Relaxed surfaces of CaSrAu2As2 (Pnnm)

Miller indices refer to the conventional cell with roughly a = 8.1 Å, b = 7.7 Å, c = 4.4 Å. A slab's termination, or an adsorbate's site, needn't be the most stable one. Unless it was free, the lattice is the bulk crystal's, which may come from another functional.

A (211) slab (16 As, 16 Au, 8 Ca and 8 Sr atoms), relaxed in r2SCAN+rVV10:
48
Lattice="8.8842 0 0 4.4037 11.2075 0 0 0 24.7927" pbc="T T F"
As 4.437 0.037 7.683
As 8.916 0.227 7.902
As 4.266 4.62 7.868
Au 10.932 5.552 7.943
Sr 6.643 2.339 7.977
Au 6.458 5.604 8.098
Ca 2.296 2.185 8.208
Sr 4.357 8.115 8.3
Ca 8.856 8.254 8.544
Au 6.637 10.41 8.642
Au 11.069 10.473 8.645
As 8.723 5.269 8.864
Au 4.469 3.364 10.186
Au 8.883 3.14 10.37
As 6.614 8.697 10.592
As 11.11 8.792 10.666
Ca 4.417 11.158 10.947
Sr 8.861 11.203 10.933
Sr 11.058 5.552 11.131
Ca 6.721 5.56 11.247
As 2.264 2.387 11.284
As 6.606 2.508 11.369
Au 4.419 7.852 11.557
Au 8.866 7.931 11.586
Au 2.22 0.651 13.207
Au 6.667 0.73 13.236
As 4.481 6.074 13.424
Ca 4.365 3.022 13.546
As 8.823 6.195 13.509
Sr 8.912 3.03 13.662
Ca 11.073 8.632 13.846
Sr 6.629 8.586 13.86
As 4.38 10.997 14.127
As 8.876 11.092 14.201
Au 2.203 5.442 14.422
Au 6.617 5.218 14.607
As 2.363 3.313 15.928
Au 4.421 9.317 16.147
Ca 2.23 0.328 16.249
Au 8.853 9.38 16.15
Sr 6.73 0.467 16.493
Ca 8.79 6.397 16.584
Au 4.628 2.978 16.694
Sr 4.443 6.243 16.816
Au 9.038 3.03 16.85
As 6.82 3.961 16.924
As 11.054 8.355 16.891
As 6.649 8.545 17.11

A (201) slab (16 As, 16 Au, 8 Ca and 8 Sr atoms), relaxed in r2SCAN+rVV10:
48
Lattice="7.705 0 0 0 12.0416 0 0 0 25.9906" pbc="T T F"
As 1.366 9.487 7.497
As 6.427 3.637 7.623
Sr 0.133 0.299 7.749
Ca 7.564 6.344 8.001
Au 6.657 9.218 7.987
Au 1.092 3.246 8.144
As 2.785 1.663 9.063
Au 5.342 1.873 9.108
Au 2.398 7.815 9.076
Sr 3.866 4.788 9.154
As 4.963 7.88 9.248
Ca 3.737 10.733 9.289
As 6.466 0.236 10.735
Au 1.32 0.324 10.738
As 1.252 6.211 10.729
Ca 7.574 3.254 10.84
Au 6.364 6.308 10.776
Sr 0.075 9.271 10.807
Sr 3.892 1.615 12.182
Au 2.534 4.602 12.213
Ca 3.806 7.645 12.218
As 2.602 10.641 12.216
Au 5.162 10.618 12.19
As 5.081 4.701 12.306
As 1.228 2.944 13.685
Ca 7.658 0 13.772
Au 6.387 3.044 13.777
Sr 0.04 6.03 13.809
As 6.454 9.046 13.775
Au 1.31 9.069 13.801
Au 2.511 1.337 15.215
Ca 3.722 4.391 15.151
Sr 3.928 10.416 15.184
As 5.105 1.434 15.261
Au 5.172 7.321 15.253
As 2.614 7.409 15.256
Ca 7.589 8.954 16.701
As 1.11 11.806 16.743
Sr 0.013 2.858 16.837
Au 1.49 5.772 16.882
As 6.638 5.982 16.928
Au 6.251 11.872 16.915
Au 4.945 4.4 17.846
Ca 3.712 1.301 17.99
Au 2.804 10.469 18.004
Sr 3.986 7.346 18.242
As 2.575 4.008 18.367
As 5.219 10.2 18.493

A (110) slab (8 As, 8 Au, 4 Ca and 4 Sr atoms), relaxed in r2SCAN+rVV10 with the first 12 atoms held:
24
Lattice="4.4229 0 0 0 11.2304 0 0 0 24.7735" pbc="T T F"
As 0 2.643 10.584
Au 2.211 8.296 10.573
Ca 2.211 0.329 11.02
Ca 0 5.944 11.02
Au 2.211 3.592 11.468
As 0 9.245 11.457
As 2.211 5.373 13.306
Au 0 10.975 13.342
Sr 0 2.972 13.823
Sr 2.211 8.587 13.823
As 2.211 0.571 14.341
Au 0 6.2 14.304
As 2.211 0.067 7.85
Au 0 5.756 8.064
Sr 0 9.105 8.14
Sr 2.211 3.28 8.266
As 2.211 6.657 8.502
Au 0 0.953 8.673
Au 2.211 2.284 16.276
As 0 7.857 16.379
Ca 0 11.225 16.422
Ca 2.211 5.312 16.559
Au 2.211 8.643 16.935
As 0 3.216 17.067

A (031) slab (20 As, 20 Au, 10 Ca and 10 Sr atoms), relaxed in r2SCAN+rVV10:
60
Lattice="8.1703 0 0 0 15.3435 0 0 0 24.3073" pbc="T T F"
As 5.778 6.178 7.335
Au 3.536 7.415 7.343
As 6.478 13.85 7.335
Au 0.549 15.087 7.343
As 2.2 1.564 7.573
As 1.886 9.236 7.573
Sr 8.112 3.791 7.786
Sr 4.144 11.463 7.786
Au 6.204 0.924 8.054
Ca 3.944 3.85 8.083
Au 6.052 8.596 8.054
Ca 0.141 11.522 8.083
Au 6.048 5.337 9.775
Sr 0.177 7.648 9.805
Au 6.207 13.008 9.775
Sr 3.908 15.32 9.805
As 6.095 2.639 9.882
As 1.98 5.088 9.95
As 6.161 10.311 9.882
As 2.105 12.76 9.95
Au 1.905 2.459 9.984
Au 2.18 10.131 9.984
Ca 4.042 7.623 10.189
Ca 0.043 15.295 10.189
Au 6.136 1.304 12.091
As 6.211 6.385 12.076
Au 6.12 8.975 12.091
As 6.045 14.057 12.076
As 1.959 1.264 12.232
Ca 0 3.825 12.154
Sr 4.085 3.825 12.154
Au 2.034 6.346 12.216
As 2.126 8.936 12.232
Sr 0 11.497 12.154
Ca 4.085 11.497 12.154
Au 2.051 14.018 12.216
Ca 4.128 0.026 14.118
Ca 8.127 7.698 14.118
Au 6.265 5.19 14.323
Au 5.99 12.862 14.323
As 6.191 2.561 14.358
As 2.076 5.01 14.425
As 6.065 10.233 14.358
As 2.01 12.682 14.425
Sr 7.993 0.001 14.502
Au 2.122 2.313 14.532
Sr 4.262 7.673 14.502
Au 1.963 9.985 14.532
Ca 4.226 3.799 16.224
Ca 8.029 11.471 16.224
Au 1.967 6.725 16.253
Au 2.118 14.397 16.253
Sr 0.059 3.859 16.521
Sr 4.027 11.53 16.521
As 5.971 6.085 16.734
As 6.285 13.757 16.734
Au 4.634 0.235 16.964
As 2.393 1.471 16.973
Au 7.621 7.906 16.964
As 1.693 9.143 16.973
